Relaxed structures: TiPt6Ga

One point defect at a time was put into TiPt6Ga: Pt vacancy (next to 8 Pt and 4 Ti); Pt vacancy (next to 4 Ga and 8 Pt); N interstitial. The perfect cell has 32 atoms. Its lattice was held, and the atoms relaxed.

TiPt6Ga (P4/mmm), relaxed in r2SCAN+SOC:
{"group": "P4/mmm", "cell": {"a": 3.914, "c": 7.814}, "sites": [["Ga", "1b", 0, 0, 0.5], ["Pt", "1c", 0.5, 0.5, 0], ["Pt", "1d", 0.5, 0.5, 0.5], ["Pt", "4i", 0, 0.5, 0.2458], ["Ti", "1a", 0, 0, 0]]}

A neutral Pt vacancy (next to 8 Pt and 4 Ti) in TiPt6Ga (P4/mmm), 32-atom cell, relaxed in r2SCAN:
{"group": "I4/mmm", "cell": {"a": 7.832, "c": 15.642}, "sites": [["Ga", "8f", 0.25, 0.25, 0.25], ["Pt", "2a", 0, 0, 0], ["Pt", "4c", 0, 0.5, 0], ["Pt", "4d", 0, 0.5, 0.25], ["Pt", "4e", 0, 0, 0.2517], ["Pt", "16n", 0, 0.2446, 0.3809], ["Pt", "16n", 0, 0.2509, 0.123], ["Ti", "8h", 0.2445, 0.2445, 0.5]]}

A neutral Pt vacancy (next to 8 Pt and 4 Ti) in TiPt6Ga (P4/mmm), 32-atom cell, relaxed in PBEsol:
{"group": "I4/mmm", "cell": {"a": 7.789, "c": 15.572}, "sites": [["Ga", "8f", 0.25, 0.25, 0.25], ["Pt", "2a", 0, 0, 0], ["Pt", "4c", 0, 0.5, 0], ["Pt", "4d", 0, 0.5, 0.25], ["Pt", "4e", 0, 0, 0.2514], ["Pt", "16n", 0, 0.2449, 0.3805], ["Pt", "16n", 0, 0.2509, 0.1228], ["Ti", "8h", 0.2447, 0.2447, 0.5]]}

A neutral Pt vacancy (next to 8 Pt and 4 Ti) in TiPt6Ga (P4/mmm), 32-atom cell, relaxed in r2SCAN+SOC:
{"group": "I4/mmm", "cell": {"a": 7.828, "c": 15.628}, "sites": [["Ga", "8f", 0.25, 0.25, 0.25], ["Pt", "2a", 0, 0, 0], ["Pt", "4c", 0, 0.5, 0], ["Pt", "4d", 0, 0.5, 0.25], ["Pt", "4e", 0, 0, 0.2517], ["Pt", "16n", 0, 0.2448, 0.3805], ["Pt", "16n", 0, 0.2508, 0.1232], ["Ti", "8h", 0.2445, 0.2445, 0.5]]}

A neutral Pt vacancy (next to 4 Ga and 8 Pt) in TiPt6Ga (P4/mmm), 32-atom cell, relaxed in r2SCAN:
{"group": "I4/mmm", "cell": {"a": 7.832, "c": 15.642}, "sites": [["Ga", "8h", 0.24, 0.24, 0.5], ["Pt", "2a", 0, 0, 0], ["Pt", "4c", 0, 0.5, 0], ["Pt", "4d", 0, 0.5, 0.25], ["Pt", "4e", 0, 0, 0.252], ["Pt", "16n", 0, 0.249, 0.3753], ["Pt", "16n", 0, 0.2499, 0.1268], ["Ti", "8f", 0.25, 0.25, 0.25]]}

A neutral Pt vacancy (next to 4 Ga and 8 Pt) in TiPt6Ga (P4/mmm), 32-atom cell, relaxed in PBEsol:
{"group": "I4/mmm", "cell": {"a": 7.789, "c": 15.572}, "sites": [["Ga", "8h", 0.2399, 0.2399, 0.5], ["Pt", "2a", 0, 0, 0], ["Pt", "4c", 0, 0.5, 0], ["Pt", "4d", 0, 0.5, 0.25], ["Pt", "4e", 0, 0, 0.2517], ["Pt", "16n", 0, 0.2491, 0.3748], ["Pt", "16n", 0, 0.2499, 0.1268], ["Ti", "8f", 0.25, 0.25, 0.25]]}

A neutral Pt vacancy (next to 4 Ga and 8 Pt) in TiPt6Ga (P4/mmm), 32-atom cell, relaxed in r2SCAN+SOC:
{"group": "I4/mmm", "cell": {"a": 7.828, "c": 15.628}, "sites": [["Ga", "8h", 0.2398, 0.2398, 0.5], ["Pt", "2a", 0, 0, 0], ["Pt", "4c", 0, 0.5, 0], ["Pt", "4d", 0, 0.5, 0.25], ["Pt", "4e", 0, 0, 0.2519], ["Pt", "16n", 0, 0.2489, 0.3753], ["Pt", "16n", 0, 0.2499, 0.1267], ["Ti", "8f", 0.25, 0.25, 0.25]]}

A neutral N interstitial in TiPt6Ga (P4/mmm), 32-atom cell, relaxed in r2SCAN:
{"group": "Immm", "cell": {"a": 7.832, "b": 7.832, "c": 15.642}, "sites": [["Ga", "8l", 0, 0.2504, 0.2514], ["N", "2d", 0, 0.5, 0], ["Pt", "4e", 0.2456, 0.5, 0.5], ["Pt", "4f", 0.2382, 0, 0.5], ["Pt", "4i", 0, 0, 0.1193], ["Pt", "4i", 0, 0, 0.3788], ["Pt", "4j", 0, 0.5, 0.1385], ["Pt", "4j", 0, 0.5, 0.3737], ["Pt", "8m", 0.2338, 0, 0.2487], ["Pt", "16o", 0.2483, 0.2509, 0.3765], ["Ti", "4g", 0, 0.2418, 0], ["Ti", "4h", 0, 0.2507, 0.5]]}

A neutral N interstitial in TiPt6Ga (P4/mmm), 32-atom cell, relaxed in PBEsol:
{"group": "Immm", "cell": {"a": 7.789, "b": 7.789, "c": 15.572}, "sites": [["Ga", "8l", 0, 0.2502, 0.2512], ["N", "2d", 0, 0.5, 0], ["Pt", "4e", 0.2472, 0.5, 0.5], ["Pt", "4f", 0.2381, 0, 0.5], ["Pt", "4i", 0, 0, 0.1202], ["Pt", "4i", 0, 0, 0.3784], ["Pt", "4j", 0, 0.5, 0.1365], ["Pt", "4j", 0, 0.5, 0.3749], ["Pt", "8m", 0.2371, 0, 0.2488], ["Pt", "16o", 0.2482, 0.2509, 0.3764], ["Ti", "4g", 0, 0.2413, 0], ["Ti", "4h", 0, 0.251, 0.5]]}

A neutral N interstitial in TiPt6Ga (P4/mmm), 32-atom cell, relaxed in r2SCAN+SOC:
{"group": "Immm", "cell": {"a": 7.828, "b": 7.828, "c": 15.628}, "sites": [["Ga", "8l", 0, 0.2503, 0.2513], ["N", "2d", 0, 0.5, 0], ["Pt", "4e", 0.2464, 0.5, 0.5], ["Pt", "4f", 0.2374, 0, 0.5], ["Pt", "4i", 0, 0, 0.1196], ["Pt", "4i", 0, 0, 0.3782], ["Pt", "4j", 0, 0.5, 0.1382], ["Pt", "4j", 0, 0.5, 0.3742], ["Pt", "8m", 0.2349, 0, 0.2486], ["Pt", "16o", 0.2483, 0.2507, 0.3763], ["Ti", "4g", 0, 0.2423, 0], ["Ti", "4h", 0, 0.2512, 0.5]]}
